Relaxed structures from a DFT study of Ag on Si's site in Si (Fd-3m)

They can include metastable forms, forms that only their symmetry keeps from distorting, and reference structures, such as a clean host or a free molecule. Many lattices were held, and may come from another functional. Learned potentials proposed many of the starting structures, and made any amorphous part.

A supercell with the defect (1 Ag and 215 Si atoms, net moment 1 μB), relaxed in HSE06:
216
Lattice="16.3327 0 0 0 0 16.3327 0 -16.3327 0" pbc="T T T"
Si 0.677 -15.657 0.676
Si 6.117 -15.658 0.678
Si 11.572 -15.655 0.68
Si 3.398 -12.921 0.674
Si 8.841 -12.939 0.683
Si 14.292 -12.926 0.679
Si 0.672 -10.204 0.693
Si 6.125 -10.207 0.682
Si 11.553 -10.219 0.688
Si 3.426 -7.473 0.704
Si 8.843 -7.489 0.68
Si 14.228 -7.511 0.746
Si 0.677 -4.787 0.682
Si 6.125 -4.761 0.677
Si 11.564 -4.771 0.686
Si 3.393 -2.06 0.669
Si 14.293 -2.051 0.678
Si 8.846 -2.039 0.68
Si 4.761 -14.288 2.035
Si 10.207 -14.296 2.042
Si 15.65 -14.293 2.038
Si 2.038 -11.572 2.05
Si 7.484 -11.574 2.043
Si 12.926 -11.573 2.044
Si 10.199 -8.85 2.047
Si 7.485 -6.124 2.04
Si 4.761 -3.405 2.038
Si 10.207 -3.399 2.041
Si 15.653 -3.408 2.044
Si 2.04 -0.689 2.033
Si 7.484 -0.679 2.04
Si 12.932 -0.685 2.039
Si 15.642 -8.856 2.064
Si 4.78 -8.848 2.058
Si 2.041 -6.129 2.054
Si 12.889 -6.126 2.086
Si 3.398 -15.651 3.392
Si 8.845 -15.654 3.403
Si 14.29 -15.654 3.4
Si 0.676 -12.937 3.408
Si 6.121 -12.932 3.402
Si 11.566 -12.935 3.403
Si 3.402 -10.207 3.403
Si 8.841 -10.212 3.406
Si 14.285 -10.221 3.417
Si 0.677 -7.49 3.411
Si 6.134 -7.483 3.413
Si 11.546 -7.498 3.432
Si 3.403 -4.761 3.406
Si 8.849 -4.764 3.4
Si 14.29 -4.766 3.406
Si 0.681 -2.042 3.403
Si 6.123 -2.041 3.398
Si 11.571 -2.042 3.402
Si 2.042 -14.294 4.764
Si 7.486 -14.291 4.764
Si 12.929 -14.295 4.763
Si 4.762 -11.572 4.763
Si 10.207 -11.571 4.764
Si 15.65 -11.579 4.774
Si 7.486 -8.851 4.77
Si 12.928 -8.853 4.776
Si 2.042 -8.849 4.767
Si 4.764 -6.124 4.765
Si 10.2 -6.122 4.774
Si 15.652 -6.124 4.768
Si 2.041 -3.4 4.765
Si 7.487 -3.401 4.759
Si 12.932 -3.399 4.766
Si 4.762 -0.674 4.756
Si 10.209 -0.681 4.763
Si 15.651 -0.679 4.762
Si 0.68 -15.651 6.124
Si 6.124 -15.651 6.124
Si 11.57 -15.654 6.125
Si 3.402 -12.932 6.124
Si 8.846 -12.929 6.125
Si 14.289 -12.939 6.132
Si 0.682 -10.211 6.127
Si 6.122 -10.211 6.124
Si 11.567 -10.214 6.132
Si 3.404 -7.486 6.125
Si 8.847 -7.487 6.124
Si 14.291 -7.485 6.128
Si 0.68 -4.761 6.125
Si 6.128 -4.762 6.121
Si 11.572 -4.761 6.125
Si 3.403 -2.033 6.12
Si 8.849 -2.042 6.124
Si 14.292 -2.038 6.124
Si 4.763 -14.29 7.487
Si 10.208 -14.291 7.485
Si 15.652 -14.296 7.492
Si 2.043 -11.573 7.487
Si 7.484 -11.568 7.486
Si 12.928 -11.576 7.493
Si 4.766 -8.848 7.483
Si 10.202 -8.85 7.484
Si 15.654 -8.847 7.485
Si 2.045 -6.122 7.482
Si 7.499 -6.12 7.474
Si 12.93 -6.123 7.486
Si 4.77 -3.393 7.476
Si 10.213 -3.4 7.486
Si 15.652 -3.398 7.483
Si 2.045 -0.67 7.483
Si 7.489 -0.678 7.486
Si 12.932 -0.679 7.488
Si 8.85 -15.65 8.849
Si 0.683 -12.932 8.849
Si 6.124 -12.928 8.847
Si 3.403 -10.209 8.845
Si 8.846 -10.209 8.848
Si 14.292 -10.207 8.848
Si 0.683 -7.484 8.842
Si 6.151 -7.489 8.821
Si 11.558 -7.481 8.835
Si 3.413 -4.757 8.834
Si 8.851 -4.76 8.844
Si 14.293 -4.761 8.844
Si 0.682 -2.032 8.836
Si 6.126 -2.037 8.848
Si 11.574 -2.041 8.848
Si 14.294 -15.657 8.854
Si 3.401 -15.644 8.852
Si 11.568 -12.936 8.854
Si 2.041 -14.285 10.217
Si 7.484 -14.29 10.207
Si 12.935 -14.292 10.214
Si 4.762 -11.567 10.21
Si 10.208 -11.569 10.209
Si 15.655 -11.565 10.209
Si 2.048 -8.841 10.202
Si 7.489 -8.846 10.207
Si 12.912 -8.848 10.19
Si 4.808 -6.116 10.163
Si 10.207 -6.123 10.206
Si 15.658 -6.121 10.202
Si 2.049 -3.391 10.189
Si 7.493 -3.397 10.205
Si 12.933 -3.405 10.21
Si 4.763 -0.676 10.208
Si 10.214 -0.679 10.209
Si 15.656 -0.687 10.214
Si 3.462 -7.482 11.507
Si 14.265 -7.471 11.541
Si 0.681 -15.653 11.572
Si 11.58 -15.659 11.575
Si 6.122 -15.646 11.569
Si 3.396 -12.916 11.578
Si 8.851 -12.935 11.568
Si 14.294 -12.923 11.574
Si 0.679 -10.189 11.573
Si 6.128 -10.209 11.569
Si 11.569 -10.207 11.57
Si 8.849 -7.485 11.567
Si 0.707 -4.769 11.55
Si 6.134 -4.759 11.563
Si 11.566 -4.762 11.569
Si 14.305 -2.061 11.578
Si 3.406 -2.042 11.567
Si 8.85 -2.036 11.568
Si 2.145 -6.106 12.827
Si 4.758 -14.287 12.931
Si 10.211 -14.297 12.93
Si 15.654 -14.289 12.932
Si 7.489 -11.574 12.927
Si 12.918 -11.576 12.934
Si 2.034 -11.549 12.94
Si 15.561 -8.88 12.869
Si 4.77 -8.837 12.921
Si 10.205 -8.848 12.929
Si 7.489 -6.122 12.927
Si 12.921 -6.127 12.93
Si 4.782 -3.39 12.926
Si 10.206 -3.4 12.93
Si 15.671 -3.434 12.934
Si 2.042 -0.685 12.93
Si 7.491 -0.67 12.925
Si 12.941 -0.692 12.934
Si 3.401 -15.654 14.29
Si 8.848 -15.65 14.292
Si 14.294 -15.653 14.292
Si 0.679 -12.924 14.292
Si 6.125 -12.931 14.289
Si 11.564 -12.937 14.296
Si 3.398 -10.182 14.293
Si 8.847 -10.212 14.29
Si 14.272 -10.206 14.299
Si 6.129 -7.483 14.289
Si 11.563 -7.488 14.293
Ag 0.679 -7.442 14.259
Si 3.42 -4.767 14.267
Si 8.846 -4.761 14.291
Si 14.292 -4.786 14.296
Si 0.683 -2.052 14.289
Si 6.136 -2.029 14.287
Si 11.567 -2.043 14.292
Si 2.039 -14.29 15.65
Si 4.765 -11.562 15.647
Si 15.651 -11.559 15.65
Si 7.485 -8.85 15.649
Si 4.767 -6.122 15.647
Si 2.035 -3.432 15.636
Si 7.486 -3.398 15.65
Si 4.758 -0.689 15.649
Si 15.652 -0.689 15.647
Si 7.481 -14.296 15.654
Si 12.932 -14.292 15.653
Si 10.199 -11.579 15.655
Si 2.086 -8.864 15.727
Si 12.907 -8.853 15.664
Si 10.203 -6.125 15.652
Si 12.925 -3.411 15.655
Si 10.208 -0.679 15.654
Si 15.541 -6.126 15.767

A supercell with the defect (1 Ag and 215 Si atoms, net moment 3 μB), relaxed in HSE06:
216
Lattice="16.3327 0 0 0 0 16.3327 0 -16.3327 0" pbc="T T T"
Si 0.682 -15.651 0.682
Si 6.125 -15.653 0.68
Si 11.568 -15.651 0.682
Si 3.402 -12.932 0.682
Si 8.848 -12.931 0.682
Si 14.292 -12.929 0.68
Si 0.681 -10.221 0.694
Si 6.126 -10.208 0.681
Si 11.571 -10.207 0.679
Si 3.417 -7.485 0.694
Si 8.848 -7.484 0.682
Si 14.279 -7.486 0.693
Si 6.125 -4.763 0.679
Si 11.567 -4.765 0.682
Si 0.682 -4.749 0.694
Si 3.403 -2.042 0.679
Si 8.846 -2.041 0.681
Si 14.291 -2.04 0.681
Si 4.766 -14.292 2.043
Si 10.208 -14.29 2.042
Si 15.651 -14.291 2.042
Si 7.487 -11.57 2.042
Si 12.931 -11.568 2.04
Si 10.208 -8.848 2.042
Si 15.655 -8.844 2.041
Si 2.041 -6.126 2.043
Si 7.486 -6.124 2.042
Si 4.763 -3.404 2.041
Si 10.207 -3.401 2.042
Si 2.043 -0.681 2.042
Si 7.486 -0.68 2.042
Si 12.929 -0.679 2.042
Si 2.043 -11.582 2.056
Si 4.777 -8.848 2.054
Si 12.918 -6.124 2.055
Si 15.652 -3.39 2.054
Si 3.405 -15.653 3.404
Si 8.848 -15.651 3.402
Si 14.29 -15.652 3.403
Si 0.678 -12.939 3.412
Si 6.125 -12.929 3.403
Si 11.569 -12.93 3.402
Si 3.404 -10.208 3.404
Si 8.847 -10.209 3.403
Si 14.292 -10.207 3.4
Si 0.681 -7.485 3.405
Si 6.133 -7.484 3.412
Si 11.56 -7.488 3.412
Si 3.402 -4.765 3.402
Si 8.846 -4.762 3.404
Si 14.292 -4.763 3.403
Si 0.682 -2.033 3.411
Si 6.125 -2.042 3.401
Si 11.57 -2.041 3.403
Si 2.044 -14.295 4.769
Si 7.487 -14.291 4.763
Si 12.929 -14.291 4.763
Si 4.765 -11.569 4.765
Si 10.208 -11.57 4.763
Si 15.652 -11.569 4.764
Si 2.043 -8.846 4.764
Si 7.49 -8.849 4.767
Si 12.93 -8.847 4.764
Si 4.764 -6.124 4.764
Si 10.205 -6.123 4.768
Si 15.653 -6.124 4.764
Si 2.042 -3.402 4.764
Si 7.485 -3.401 4.765
Si 12.93 -3.401 4.765
Si 4.765 -0.682 4.765
Si 10.208 -0.68 4.763
Si 15.65 -0.677 4.767
Si 0.68 -15.652 6.125
Si 6.125 -15.651 6.125
Si 11.57 -15.652 6.124
Si 3.404 -12.93 6.125
Si 8.847 -12.929 6.124
Si 14.291 -12.931 6.124
Si 0.682 -10.208 6.124
Si 6.126 -10.208 6.125
Si 11.568 -10.208 6.124
Si 3.404 -7.486 6.125
Si 8.846 -7.486 6.125
Si 14.29 -7.484 6.124
Si 0.68 -4.762 6.124
Si 6.125 -4.764 6.125
Si 11.569 -4.762 6.125
Si 3.402 -2.041 6.125
Si 8.848 -2.041 6.125
Si 14.29 -2.04 6.124
Si 4.764 -14.291 7.487
Si 10.208 -14.291 7.485
Si 15.651 -14.294 7.483
Si 2.042 -11.57 7.486
Si 7.485 -11.569 7.486
Si 12.93 -11.569 7.485
Si 4.765 -8.848 7.484
Si 10.204 -8.848 7.483
Si 15.651 -8.848 7.484
Si 2.042 -6.124 7.484
Si 7.49 -6.123 7.483
Si 12.929 -6.124 7.485
Si 4.765 -3.401 7.485
Si 10.208 -3.403 7.487
Si 15.651 -3.4 7.484
Si 2.043 -0.677 7.483
Si 7.486 -0.68 7.486
Si 12.93 -0.681 7.486
Si 3.403 -15.652 8.847
Si 8.847 -15.652 8.847
Si 14.291 -15.652 8.846
Si 0.683 -12.938 8.839
Si 6.124 -12.929 8.847
Si 11.569 -12.93 8.847
Si 3.403 -10.208 8.846
Si 8.846 -10.208 8.846
Si 14.291 -10.208 8.847
Si 0.68 -7.486 8.844
Si 6.133 -7.488 8.839
Si 11.56 -7.483 8.838
Si 3.402 -4.764 8.847
Si 8.847 -4.763 8.847
Si 14.291 -4.763 8.845
Si 0.679 -2.033 8.838
Si 6.125 -2.042 8.849
Si 11.57 -2.042 8.847
Si 2.042 -14.291 10.207
Si 7.484 -14.291 10.207
Si 12.931 -14.291 10.207
Si 4.763 -11.569 10.208
Si 10.208 -11.568 10.207
Si 15.652 -11.582 10.196
Si 2.04 -8.847 10.206
Si 7.487 -8.846 10.207
Si 12.917 -8.847 10.195
Si 4.776 -6.124 10.197
Si 10.208 -6.124 10.207
Si 15.652 -6.125 10.206
Si 2.042 -3.39 10.197
Si 7.486 -3.403 10.208
Si 12.93 -3.403 10.208
Si 4.763 -0.68 10.208
Si 10.208 -0.682 10.207
Si 15.653 -0.679 10.207
Si 0.681 -15.651 11.567
Si 6.124 -15.653 11.569
Si 11.568 -15.651 11.567
Si 3.402 -12.93 11.569
Si 8.848 -12.931 11.567
Si 14.292 -12.93 11.57
Si 0.681 -10.222 11.555
Si 6.126 -10.208 11.568
Si 11.569 -10.207 11.57
Si 3.416 -7.489 11.557
Si 8.848 -7.485 11.567
Si 14.277 -7.484 11.554
Si 6.125 -4.763 11.57
Si 11.569 -4.764 11.569
Si 0.677 -4.749 11.556
Si 3.403 -2.041 11.57
Si 8.847 -2.042 11.569
Si 14.291 -2.041 11.568
Si 4.764 -14.292 12.929
Si 10.204 -14.295 12.929
Si 15.652 -14.292 12.929
Si 2.04 -11.571 12.931
Si 7.488 -11.57 12.928
Si 12.917 -11.582 12.929
Si 15.579 -8.92 12.857
Si 4.767 -8.847 12.933
Si 10.208 -8.846 12.929
Si 2.106 -6.059 12.863
Si 7.488 -6.124 12.929
Si 12.929 -6.126 12.93
Si 4.776 -3.391 12.931
Si 10.207 -3.403 12.929
Si 15.651 -3.4 12.933
Si 2.042 -0.679 12.929
Si 7.489 -0.677 12.928
Si 12.929 -0.679 12.929
Si 3.404 -15.653 14.291
Si 8.846 -15.653 14.291
Si 14.29 -15.651 14.291
Si 0.68 -12.932 14.291
Si 6.133 -12.939 14.289
Si 11.561 -12.938 14.293
Si 3.417 -10.224 14.29
Si 8.848 -10.208 14.291
Si 14.277 -10.223 14.292
Ag 0.668 -7.499 14.282
Si 6.128 -7.484 14.291
Si 11.568 -7.486 14.29
Si 3.415 -4.752 14.293
Si 8.846 -4.762 14.291
Si 14.276 -4.75 14.29
Si 0.682 -2.039 14.291
Si 6.133 -2.033 14.292
Si 11.56 -2.033 14.289
Si 12.931 -8.845 15.65
Si 2.042 -14.292 15.651
Si 7.49 -14.294 15.655
Si 12.929 -14.291 15.653
Si 4.777 -11.583 15.654
Si 10.208 -11.57 15.653
Si 15.655 -11.569 15.651
Si 2.111 -8.916 15.719
Si 7.488 -8.846 15.653
Si 4.765 -6.126 15.651
Si 10.207 -6.124 15.651
Si 15.584 -6.056 15.719
Si 2.041 -3.402 15.651
Si 7.486 -3.401 15.652
Si 12.916 -3.39 15.654
Si 4.765 -0.68 15.652
Si 10.205 -0.676 15.655
Si 15.652 -0.679 15.653
